Relaxed structures: Pm-3m KMgF3(100) on I41/amd HfSiO4(100)

5 cells of KMgF3(100) on 2 of HfSiO4(100), with [02-1] along [01-1]; the film is strained by +5.0% and −4.5% in the plane and +0.2% along its normal. The learned potential PET-MAD placed the film on the substrate, for up to three pairs of terminations. DFT then relaxed up to 6 Å on each side of the interface, with the rest of the substrate held and the rest of the film rigid, and the same atoms of each slab alone.

The interface (75 F, 24 Hf, 25 K, 25 Mg, 96 O and 24 Si atoms), relaxed in r2SCAN+rVV10:
269
Lattice="5.9625 6.557 0 -5.9625 6.557 0 0 0 51.84" pbc="T T F"
O -1.241 3.277 6.69
O -0.252 6.557 6.69
O 5.711 6.558 6.69
O -1.241 9.834 6.69
O 1.11 2.094 7.742
Si -0.037 3.277 7.747
O 1.108 4.462 7.741
O -2.601 5.371 7.742
O 3.361 5.371 7.742
Si -1.455 6.555 7.747
Si 4.507 6.555 7.747
O -2.6 7.739 7.744
O 3.362 7.739 7.744
O 1.11 8.651 7.742
Si -0.037 9.834 7.747
O 1.108 11.019 7.741
Hf -2.912 3.277 7.924
Hf -4.543 6.556 7.924
Hf 1.419 6.556 7.924
Hf -2.912 9.835 7.924
O -1.015 3.279 9.096
O -0.475 6.555 9.096
O 5.488 6.555 9.096
O -1.015 9.836 9.096
O 2.587 3.279 9.943
O -4.08 6.555 9.944
O 1.883 6.555 9.944
O 2.587 9.836 9.943
Hf -1.469 3.279 11.147
Hf -0.022 6.557 11.147
Hf 5.941 6.557 11.147
Hf -1.469 9.836 11.147
O 0.427 2.063 11.159
Si 1.5 3.277 11.156
O 0.428 4.492 11.16
O -1.919 5.342 11.159
O 4.044 5.342 11.159
Si -2.991 6.556 11.155
Si 2.972 6.556 11.155
O -1.919 7.771 11.159
O 4.043 7.771 11.159
O 0.427 8.62 11.159
Si 1.5 9.834 11.156
O 0.428 11.049 11.16
O 2.567 3.279 12.371
O -4.058 6.557 12.371
O 1.904 6.557 12.371
O 2.567 9.835 12.371
O -1.077 3.278 13.223
O -0.414 6.557 13.223
O 5.549 6.557 13.223
O -1.077 9.835 13.223
O 1.077 2.065 14.436
Hf -2.981 3.278 14.436
Si 0 3.279 14.436
Hf 2.981 3.278 14.436
O 1.077 4.492 14.436
O -2.567 5.344 14.436
O 3.395 5.344 14.436
Hf -4.472 6.557 14.436
Si -1.491 6.557 14.436
Hf 1.491 6.557 14.436
Si 4.472 6.557 14.436
O -2.567 7.77 14.436
O 3.395 7.77 14.436
O 1.077 8.622 14.436
Si 0 9.835 14.436
O 1.077 11.049 14.436
O -1.077 3.278 15.649
O -0.414 6.557 15.649
O 5.549 6.557 15.649
O -1.077 9.835 15.649
O 2.567 3.279 16.501
O -4.058 6.557 16.501
O 1.904 6.557 16.501
O 2.567 9.835 16.501
Hf 0 0 17.715
O 0.414 2.065 17.715
Hf -1.491 3.279 17.715
Si 1.491 3.279 17.715
O 0.414 4.492 17.715
O -1.904 5.344 17.715
O 4.058 5.344 17.715
Si -2.981 6.557 17.715
Hf 0 6.557 17.715
Si 2.981 6.557 17.715
O -1.904 7.77 17.715
O 4.058 7.77 17.715
O 0.414 8.622 17.715
Hf -1.491 9.835 17.715
Si 1.491 9.835 17.715
O 0.414 11.049 17.715
O 2.567 3.279 18.928
O -4.058 6.557 18.928
O 1.904 6.557 18.928
O 2.567 9.835 18.928
O -1.077 3.278 19.78
O -0.414 6.557 19.78
O 5.549 6.557 19.78
O -1.077 9.835 19.78
O 1.068 2.065 20.991
Hf -2.98 3.284 20.986
Si -0.005 3.281 21
Hf 2.974 3.278 20.991
O 1.069 4.494 20.981
O -2.56 5.342 20.981
O 3.403 5.347 20.996
Hf -4.465 6.558 20.991
Si -1.485 6.556 21.001
Hf 1.489 6.553 20.987
Si 4.479 6.56 20.996
O -2.558 7.771 20.991
O 3.403 7.774 21.006
O 1.069 8.62 21.007
Si -0.008 9.834 20.997
O 1.068 11.046 20.996
O -1.07 3.298 22.227
O -0.42 6.537 22.227
O 5.562 6.567 22.208
O -1.092 9.828 22.207
O 2.533 3.295 23.039
O -4.025 6.543 23.038
O 2.571 9.869 23.05
O 1.903 6.525 23.052
O 4.072 7.774 24.248
O 0.398 8.621 24.239
Si 1.481 9.845 24.245
O 0.406 2.094 24.292
Hf -1.534 3.271 24.296
Si 1.5 3.296 24.303
O 4.096 5.362 24.282
Si -2.993 6.543 24.303
Hf -5.939 6.572 24.264
Hf 0.042 6.568 24.298
Si 2.988 6.552 24.252
O -1.899 7.744 24.292
Hf -1.517 9.823 24.264
O 0.373 11.035 24.273
O 0.409 4.505 24.376
O -1.903 5.332 24.377
O 2.645 3.315 25.432
O -4.14 6.524 25.431
O 2.034 6.644 25.528
O 2.429 9.756 25.525
F -1.109 3.262 26.357
F -0.392 6.577 26.356
F 5.417 6.838 26.37
F -0.94 9.558 26.359
Mg 3.57 7.08 27.036
Mg 0.908 9.325 27.019
Mg -0.758 4.922 27.293
Mg 2.73 3.518 27.355
Mg -4.247 6.331 27.354
F 1.001 4.298 27.585
F 3.522 5.271 27.553
F -2.514 5.552 27.584
F -3.74 8.203 27.609
F 0.937 11.128 27.554
F 2.234 8.204 27.759
F 4.199 7.438 29.172
F 0.262 8.958 29.181
K 0.423 2.319 29.339
F 2.953 3.478 29.344
F -0.757 4.922 29.303
K 1.641 6.183 29.348
F -4.465 6.367 29.344
K -1.932 7.529 29.334
K -3.159 3.671 29.354
K -0.754 11.474 29.418
Mg 4.019 7.534 31.221
F 2.227 8.2 31.155
Mg 0.433 8.866 31.223
F -1.37 2.956 31.26
Mg 2.831 3.587 31.296
F 1.034 4.25 31.263
Mg -0.756 4.923 31.284
F -2.546 5.595 31.264
F 3.391 5.584 31.284
Mg -4.342 6.259 31.296
F -0.142 6.888 31.262
F -3.737 8.201 31.332
F 1.06 10.819 31.287
F -0.172 0.332 31.367
F -1.339 9.513 31.367
K 0.437 2.3 33.263
K -3.14 3.611 33.263
F 2.822 3.611 33.263
F -0.756 4.923 33.263
F -4.333 6.234 33.263
K 1.63 6.234 33.263
K -1.948 7.545 33.263
F 4.015 7.545 33.263
F 0.437 8.857 33.263
K -0.755 11.479 33.263
F -0.159 0.333 35.242
F -1.352 2.955 35.242
Mg 2.822 3.611 35.242
F 1.033 4.267 35.242
Mg -0.756 4.923 35.242
F -2.544 5.578 35.242
F 3.418 5.578 35.242
Mg -4.333 6.234 35.242
F -0.159 6.89 35.242
Mg 4.015 7.545 35.242
F -3.737 8.201 35.242
F 2.226 8.201 35.242
Mg 0.437 8.857 35.242
F -1.352 9.512 35.242
F 1.033 10.824 35.242
K 0.437 2.3 37.221
K -3.14 3.611 37.221
F 2.822 3.611 37.221
F -0.756 4.923 37.221
F -4.333 6.234 37.221
K 1.63 6.234 37.221
K -1.948 7.545 37.221
F 4.015 7.545 37.221
F 0.437 8.857 37.221
K -0.755 11.479 37.221
F -0.159 0.333 39.199
F -1.352 2.955 39.199
Mg 2.822 3.611 39.199
F 1.033 4.267 39.199
Mg -0.756 4.923 39.199
F -2.544 5.578 39.199
F 3.418 5.578 39.199
Mg -4.333 6.234 39.199
F -0.159 6.89 39.199
Mg 4.015 7.545 39.199
F -3.737 8.201 39.199
F 2.226 8.201 39.199
Mg 0.437 8.857 39.199
F -1.352 9.512 39.199
F 1.033 10.824 39.199
K 0.434 2.297 41.173
K -3.144 3.609 41.173
F 2.82 3.612 41.185
F -0.758 4.923 41.185
F -4.335 6.234 41.185
K 1.626 6.231 41.173
K -1.951 7.543 41.173
F 4.012 7.546 41.185
F 0.435 8.857 41.185
K -0.759 11.477 41.173
F -0.163 0.334 43.159
F -1.354 2.956 43.161
Mg 2.819 3.613 43.178
F 1.029 4.268 43.159
Mg -0.758 4.925 43.178
F -2.548 5.579 43.159
F 3.416 5.579 43.161
Mg -4.336 6.236 43.178
F -0.161 6.89 43.161
Mg 4.012 7.547 43.178
F -3.739 8.202 43.161
F 2.222 8.202 43.159
Mg 0.434 8.859 43.178
F -1.355 9.513 43.159
F 1.031 10.825 43.161
K 0.435 2.302 45.083
K -3.143 3.613 45.083
K 1.627 6.236 45.083
K -1.95 7.547 45.083
K -0.758 11.482 45.083
F 2.819 3.613 45.155
F -0.759 4.925 45.155
F -4.336 6.236 45.155
F 4.011 7.548 45.155
F 0.434 8.859 45.155

The strained slab of Pm-3m KMgF3(100) alone (75 F, 25 K and 25 Mg atoms), relaxed in r2SCAN+rVV10:
125
Lattice="5.9625 6.557 0 -5.9625 6.557 0 0 0 32" pbc="T T F"
F -0.162 0.333 6.993
F 1.03 4.266 6.994
F -2.546 5.581 6.993
F 2.224 8.203 6.987
F -1.353 9.512 6.993
F -1.358 2.957 7.199
Mg 2.82 3.612 7.219
Mg -0.758 4.924 7.22
F 3.416 5.578 7.199
Mg -4.335 6.236 7.219
F -0.161 6.891 7.201
Mg 4.011 7.547 7.217
F -3.74 8.203 7.199
Mg 0.436 8.86 7.219
F 1.03 10.827 7.199
K 0.431 2.304 9.108
K -3.141 3.613 9.111
K 1.63 6.234 9.116
K -1.946 7.55 9.113
K -0.756 11.484 9.109
F 2.822 3.61 9.158
F -0.759 4.923 9.159
F -4.337 6.233 9.157
F 4.011 7.546 9.157
F 0.438 8.858 9.158
F -0.162 0.33 11.13
F -1.35 2.955 11.138
Mg 2.822 3.611 11.141
F 1.035 4.269 11.128
Mg -0.754 4.923 11.143
F -2.546 5.575 11.13
F 3.416 5.578 11.139
Mg -4.334 6.234 11.141
F -0.16 6.89 11.139
Mg 4.016 7.545 11.142
F -3.739 8.201 11.138
F 2.226 8.202 11.132
Mg 0.437 8.858 11.143
F -1.353 9.51 11.13
F 1.031 10.825 11.139
K 0.437 2.3 13.121
K -3.141 3.611 13.121
F 2.822 3.611 13.121
F -0.756 4.922 13.121
F -4.333 6.234 13.121
K 1.629 6.234 13.121
K -1.948 7.545 13.121
F 4.014 7.545 13.121
F 0.437 8.857 13.121
K -0.756 11.479 13.121
F -0.159 0.333 15.099
F -1.352 2.955 15.099
Mg 2.822 3.611 15.099
F 1.033 4.267 15.099
Mg -0.756 4.922 15.099
F -2.544 5.578 15.099
F 3.418 5.578 15.099
Mg -4.333 6.234 15.099
F -0.159 6.889 15.099
Mg 4.014 7.545 15.099
F -3.737 8.201 15.099
F 2.226 8.201 15.099
Mg 0.437 8.857 15.099
F -1.352 9.512 15.099
F 1.033 10.824 15.099
K 0.437 2.3 17.078
K -3.141 3.611 17.078
F 2.822 3.611 17.078
F -0.756 4.922 17.078
F -4.333 6.234 17.078
K 1.629 6.234 17.078
K -1.948 7.545 17.078
F 4.014 7.545 17.078
F 0.437 8.857 17.078
K -0.756 11.479 17.078
F -0.159 0.333 19.057
F -1.352 2.955 19.057
Mg 2.822 3.611 19.057
F 1.033 4.267 19.057
Mg -0.756 4.922 19.057
F -2.544 5.578 19.057
F 3.418 5.578 19.057
Mg -4.333 6.234 19.057
F -0.159 6.889 19.057
Mg 4.014 7.545 19.057
F -3.737 8.201 19.057
F 2.226 8.201 19.057
Mg 0.437 8.857 19.057
F -1.352 9.512 19.057
F 1.033 10.824 19.057
K 0.433 2.297 21.031
K -3.144 3.609 21.031
F 2.819 3.611 21.043
F -0.758 4.923 21.043
F -4.335 6.234 21.043
K 1.626 6.231 21.031
K -1.952 7.543 21.031
F 4.012 7.546 21.043
F 0.435 8.857 21.043
K -0.759 11.477 21.031
F -0.163 0.333 23.017
F -1.354 2.956 23.019
Mg 2.819 3.613 23.036
F 1.029 4.268 23.017
Mg -0.759 4.925 23.036
F -2.548 5.579 23.017
F 3.416 5.579 23.019
Mg -4.336 6.236 23.036
F -0.161 6.89 23.019
Mg 4.011 7.547 23.036
F -3.739 8.202 23.019
F 2.222 8.202 23.017
Mg 0.434 8.859 23.036
F -1.356 9.513 23.017
F 1.031 10.824 23.019
K 0.435 2.301 24.94
K -3.143 3.613 24.94
K 1.627 6.236 24.94
K -1.95 7.547 24.94
K -0.758 11.481 24.94
F 2.818 3.613 25.012
F -0.759 4.925 25.012
F -4.337 6.236 25.012
F 4.011 7.548 25.012
F 0.433 8.859 25.012

The interface (75 F, 24 Hf, 25 K, 25 Mg, 96 O and 24 Si atoms), relaxed in r2SCAN+rVV10:
269
Lattice="5.9625 6.557 0 -5.9625 6.557 0 0 0 53.76" pbc="T T F"
O -1.241 3.277 7.352
O -0.252 6.557 7.352
O 5.711 6.558 7.352
O -1.241 9.834 7.352
O 1.11 2.094 8.404
Si -0.037 3.277 8.409
O 1.108 4.462 8.403
O -2.601 5.371 8.404
O 3.361 5.371 8.404
Si -1.455 6.555 8.409
Si 4.507 6.555 8.409
O -2.6 7.739 8.406
O 3.362 7.739 8.406
O 1.11 8.651 8.404
Si -0.037 9.834 8.409
O 1.108 11.019 8.403
Hf -2.912 3.277 8.586
Hf -4.543 6.556 8.586
Hf 1.419 6.556 8.586
Hf -2.912 9.835 8.586
O -1.015 3.279 9.758
O -0.475 6.555 9.758
O 5.488 6.555 9.758
O -1.015 9.836 9.758
O 2.587 3.279 10.605
O -4.08 6.555 10.606
O 1.883 6.555 10.606
O 2.587 9.836 10.605
O 0.427 2.063 11.822
Hf -1.469 3.279 11.809
Si 1.5 3.277 11.818
O 0.428 4.492 11.822
O -1.919 5.342 11.821
O 4.044 5.342 11.821
Si -2.991 6.556 11.817
Hf -0.022 6.557 11.809
Si 2.972 6.556 11.817
Hf 5.941 6.557 11.809
O -1.919 7.771 11.821
O 4.043 7.771 11.821
O 0.427 8.62 11.822
Hf -1.469 9.836 11.809
Si 1.5 9.834 11.818
O 0.428 11.049 11.822
O 2.567 3.279 13.033
O -4.058 6.557 13.033
O 1.904 6.557 13.033
O 2.567 9.835 13.033
O -1.077 3.278 13.885
O -0.414 6.557 13.885
O 5.549 6.557 13.885
O -1.077 9.835 13.885
O 1.077 2.065 15.098
Hf -2.981 3.278 15.098
Si 0 3.279 15.098
Hf 2.981 3.278 15.098
O 1.077 4.492 15.098
O -2.567 5.344 15.098
O 3.395 5.344 15.098
Hf -4.472 6.557 15.098
Si -1.491 6.557 15.098
Hf 1.491 6.557 15.098
Si 4.472 6.557 15.098
O -2.567 7.77 15.098
O 3.395 7.77 15.098
O 1.077 8.622 15.098
Si 0 9.835 15.098
O 1.077 11.049 15.098
O -1.077 3.278 16.311
O -0.414 6.557 16.311
O 5.549 6.557 16.311
O -1.077 9.835 16.311
O 2.567 3.279 17.163
O -4.058 6.557 17.163
O 1.904 6.557 17.163
O 2.567 9.835 17.163
Hf 0 0 18.376
O 0.414 2.065 18.376
Hf -1.491 3.279 18.376
Si 1.491 3.279 18.376
O 0.414 4.492 18.376
O -1.904 5.344 18.376
O 4.058 5.344 18.376
Si -2.981 6.557 18.376
Hf 0 6.557 18.376
Si 2.981 6.557 18.376
O -1.904 7.77 18.376
O 4.058 7.77 18.376
O 0.414 8.622 18.376
Hf -1.491 9.835 18.376
Si 1.491 9.835 18.376
O 0.414 11.049 18.376
O 2.567 3.279 19.59
O -4.058 6.557 19.59
O 1.904 6.557 19.59
O 2.567 9.835 19.59
O -1.077 3.278 20.442
O -0.414 6.557 20.442
O 5.549 6.557 20.442
O -1.077 9.835 20.442
Si 0.012 3.278 21.631
Si -1.502 6.558 21.631
Hf 1.515 6.562 21.63
Hf 2.957 9.83 21.63
O 1.071 2.063 21.652
Hf 2.981 3.282 21.691
O 1.072 4.498 21.656
O -2.562 5.338 21.656
O 3.414 5.344 21.66
Hf -4.471 6.554 21.691
Si 4.496 6.557 21.683
O -2.562 7.773 21.652
O 3.41 7.772 21.651
O 1.062 8.621 21.651
Si -0.024 9.835 21.683
O 1.058 11.049 21.66
O -1.085 3.273 22.834
O -0.405 6.563 22.834
O 5.56 6.564 22.914
O -1.088 9.83 22.914
O 2.509 3.238 23.745
O 1.94 6.533 23.674
O -3.999 6.599 23.745
O 2.532 9.86 23.674
Hf -1.536 3.279 24.798
Hf 0.045 6.558 24.799
Si 1.498 3.283 25.032
O 0.36 4.466 24.983
O -1.85 5.371 24.983
Si -2.988 6.554 25.032
Si 2.924 6.558 24.99
O 4.016 7.771 24.968
O 0.457 8.623 24.969
Si 1.549 9.836 24.99
O 0.341 2.107 25.127
O 4.039 5.357 25.063
Hf -5.942 6.558 25.07
O -1.831 7.731 25.127
Hf -1.51 9.837 25.07
O 0.434 11.037 25.063
O 1.73 6.513 26.085
O 2.743 9.882 26.085
O 2.611 3.292 26.181
O -4.101 6.546 26.182
F 5.423 6.624 27.067
F -0.951 9.771 27.067
K 3.2 5.428 28.047
K 1.275 10.97 28.048
K -3.724 8.199 28.183
K -1.511 2.99 28.333
K 0.024 6.859 28.332
F 0.799 4.267 28.438
F -2.286 5.58 28.438
F 2.237 8.203 28.474
F 2.867 3.599 30.156
F -4.353 6.248 30.156
F -0.743 11.48 30.246
F 0.45 2.198 30.323
Mg 1.025 4.242 30.329
Mg -2.511 5.605 30.329
F 4.062 7.515 30.343
F -1.937 7.649 30.323
F 0.414 8.89 30.344
F -3.129 3.635 30.422
F 1.643 6.213 30.422
Mg 2.238 8.202 30.35
Mg -0.153 0.292 30.471
Mg -1.334 9.554 30.471
F -0.743 4.924 30.619
K -1.342 2.974 32.342
F 1.132 4.173 32.347
F -2.618 5.674 32.348
K -0.145 6.873 32.342
F -0.121 0.272 32.381
K 3.392 5.602 32.351
K -3.725 8.202 32.354
F 2.238 8.202 32.356
F -1.366 9.576 32.381
K 1.084 10.803 32.351
Mg -0.147 0.334 34.349
F 0.449 2.301 34.349
F -3.128 3.612 34.349
F 2.834 3.612 34.349
Mg 1.046 4.268 34.349
F -0.743 4.924 34.349
Mg -2.532 5.58 34.349
F -4.321 6.235 34.349
F 1.642 6.235 34.349
F -1.936 7.547 34.349
F 4.027 7.547 34.349
Mg 2.238 8.202 34.349
F 0.449 8.858 34.349
Mg -1.339 9.514 34.349
F -0.743 11.481 34.349
F -0.147 0.334 36.328
K -1.339 2.957 36.328
F 1.046 4.268 36.328
F -2.532 5.58 36.328
K 3.431 5.58 36.328
K -0.147 6.891 36.328
K -3.725 8.202 36.328
F 2.238 8.202 36.328
F -1.339 9.514 36.328
K 1.046 10.825 36.328
Mg -0.147 0.334 38.306
F 0.449 2.301 38.306
F -3.128 3.612 38.306
F 2.834 3.612 38.306
Mg 1.046 4.268 38.306
F -0.743 4.924 38.306
Mg -2.532 5.58 38.306
F -4.321 6.235 38.306
F 1.642 6.235 38.306
F -1.936 7.547 38.306
F 4.027 7.547 38.306
Mg 2.238 8.202 38.306
F 0.449 8.858 38.306
Mg -1.339 9.514 38.306
F -0.743 11.481 38.306
F -0.147 0.334 40.285
K -1.339 2.957 40.285
F 1.046 4.268 40.285
F -2.532 5.58 40.285
K 3.431 5.58 40.285
K -0.147 6.891 40.285
K -3.725 8.202 40.285
F 2.238 8.202 40.285
F -1.339 9.514 40.285
K 1.046 10.825 40.285
Mg -0.147 0.334 42.264
F 0.448 2.301 42.267
F -3.13 3.612 42.267
F 2.833 3.613 42.275
Mg 1.045 4.269 42.264
F -0.744 4.924 42.275
Mg -2.532 5.58 42.264
F -4.322 6.236 42.275
F 1.641 6.235 42.267
F -1.937 7.546 42.267
F 4.026 7.547 42.275
Mg 2.238 8.203 42.264
F 0.448 8.858 42.275
Mg -1.34 9.514 42.264
F -0.745 11.48 42.267
F -0.149 0.335 44.248
F 1.043 4.27 44.248
F -2.534 5.581 44.248
F 2.236 8.204 44.248
F -1.342 9.515 44.248
K -1.342 2.957 44.29
K 3.428 5.58 44.29
K -0.15 6.891 44.29
K -3.727 8.203 44.29
K 1.043 10.825 44.29
Mg -0.15 0.337 46.186
F 0.445 2.304 46.2
F -3.132 3.615 46.2
Mg 1.043 4.271 46.186
Mg -2.535 5.582 46.186
F 1.638 6.238 46.2
F -1.94 7.549 46.2
Mg 2.235 8.205 46.186
Mg -1.342 9.517 46.186
F -0.747 11.483 46.2
F 2.831 3.613 46.417
F -0.747 4.925 46.417
F -4.324 6.236 46.417
F 4.023 7.548 46.417
F 0.446 8.859 46.417

The strained slab of Pm-3m KMgF3(100) alone (75 F, 25 K and 25 Mg atoms), relaxed in r2SCAN+rVV10:
125
Lattice="5.9625 6.557 0 -5.9625 6.557 0 0 0 32" pbc="T T F"
F -0.146 0.333 6.987
F 1.045 4.271 6.987
F -2.53 5.58 6.988
F 2.237 8.206 6.988
F -1.338 9.514 6.988
K -1.339 2.958 7.061
K 3.434 5.579 7.061
K -0.145 6.891 7.059
K -3.723 8.202 7.06
K 1.047 10.823 7.062
Mg -0.146 0.335 8.958
F 0.451 2.302 8.976
F -3.127 3.613 8.979
F 2.836 3.614 8.986
Mg 1.047 4.27 8.958
F -0.742 4.924 8.99
Mg -2.53 5.581 8.96
F -4.32 6.236 8.988
F 1.643 6.236 8.977
F -1.935 7.548 8.978
F 4.028 7.547 8.986
Mg 2.239 8.204 8.959
F 0.45 8.858 8.99
Mg -1.339 9.514 8.959
F -0.742 11.481 8.978
F -0.145 0.335 10.957
K -1.338 2.958 10.967
F 1.048 4.268 10.957
F -2.53 5.581 10.957
K 3.432 5.58 10.968
K -0.144 6.892 10.97
K -3.724 8.204 10.968
F 2.241 8.202 10.957
F -1.339 9.515 10.957
K 1.046 10.828 10.967
Mg -0.144 0.334 12.944
F 0.452 2.301 12.944
F -3.126 3.613 12.944
F 2.837 3.613 12.944
Mg 1.048 4.268 12.944
F -0.741 4.924 12.944
Mg -2.529 5.58 12.944
F -4.318 6.235 12.944
F 1.644 6.235 12.944
F -1.933 7.547 12.944
F 4.029 7.547 12.944
Mg 2.241 8.203 12.944
F 0.452 8.858 12.944
Mg -1.337 9.514 12.944
F -0.741 11.481 12.944
F -0.144 0.334 14.922
K -1.337 2.957 14.922
F 1.048 4.268 14.922
F -2.529 5.58 14.922
K 3.433 5.58 14.922
K -0.144 6.891 14.922
K -3.722 8.203 14.922
F 2.241 8.203 14.922
F -1.337 9.514 14.922
K 1.048 10.825 14.922
Mg -0.144 0.334 16.901
F 0.452 2.301 16.901
F -3.126 3.613 16.901
F 2.837 3.613 16.901
Mg 1.048 4.268 16.901
F -0.741 4.924 16.901
Mg -2.529 5.58 16.901
F -4.318 6.235 16.901
F 1.644 6.235 16.901
F -1.933 7.547 16.901
F 4.029 7.547 16.901
Mg 2.241 8.203 16.901
F 0.452 8.858 16.901
Mg -1.337 9.514 16.901
F -0.741 11.481 16.901
F -0.144 0.334 18.88
K -1.337 2.957 18.88
F 1.048 4.268 18.88
F -2.529 5.58 18.88
K 3.433 5.58 18.88
K -0.144 6.891 18.88
K -3.722 8.203 18.88
F 2.241 8.203 18.88
F -1.337 9.514 18.88
K 1.048 10.825 18.88
Mg -0.145 0.334 20.859
F 0.45 2.301 20.862
F -3.127 3.612 20.862
F 2.836 3.613 20.87
Mg 1.048 4.269 20.859
F -0.742 4.924 20.87
Mg -2.53 5.58 20.859
F -4.319 6.236 20.87
F 1.643 6.235 20.862
F -1.935 7.546 20.862
F 4.028 7.547 20.87
Mg 2.24 8.203 20.859
F 0.451 8.859 20.87
Mg -1.337 9.514 20.859
F -0.742 11.481 20.862
F -0.147 0.336 22.843
F 1.046 4.27 22.843
F -2.532 5.581 22.843
F 2.238 8.204 22.843
F -1.339 9.515 22.843
K -1.34 2.957 22.884
K 3.43 5.58 22.884
K -0.147 6.891 22.884
K -3.725 8.203 22.884
K 1.045 10.826 22.884
Mg -0.147 0.337 24.781
F 0.448 2.304 24.795
F -3.13 3.615 24.795
Mg 1.045 4.271 24.781
Mg -2.532 5.583 24.781
F 1.64 6.238 24.795
F -1.937 7.549 24.795
Mg 2.238 8.205 24.781
Mg -1.34 9.517 24.781
F -0.745 11.484 24.795
F 2.833 3.614 25.012
F -0.744 4.925 25.012
F -4.322 6.237 25.012
F 4.026 7.548 25.012
F 0.448 8.859 25.012
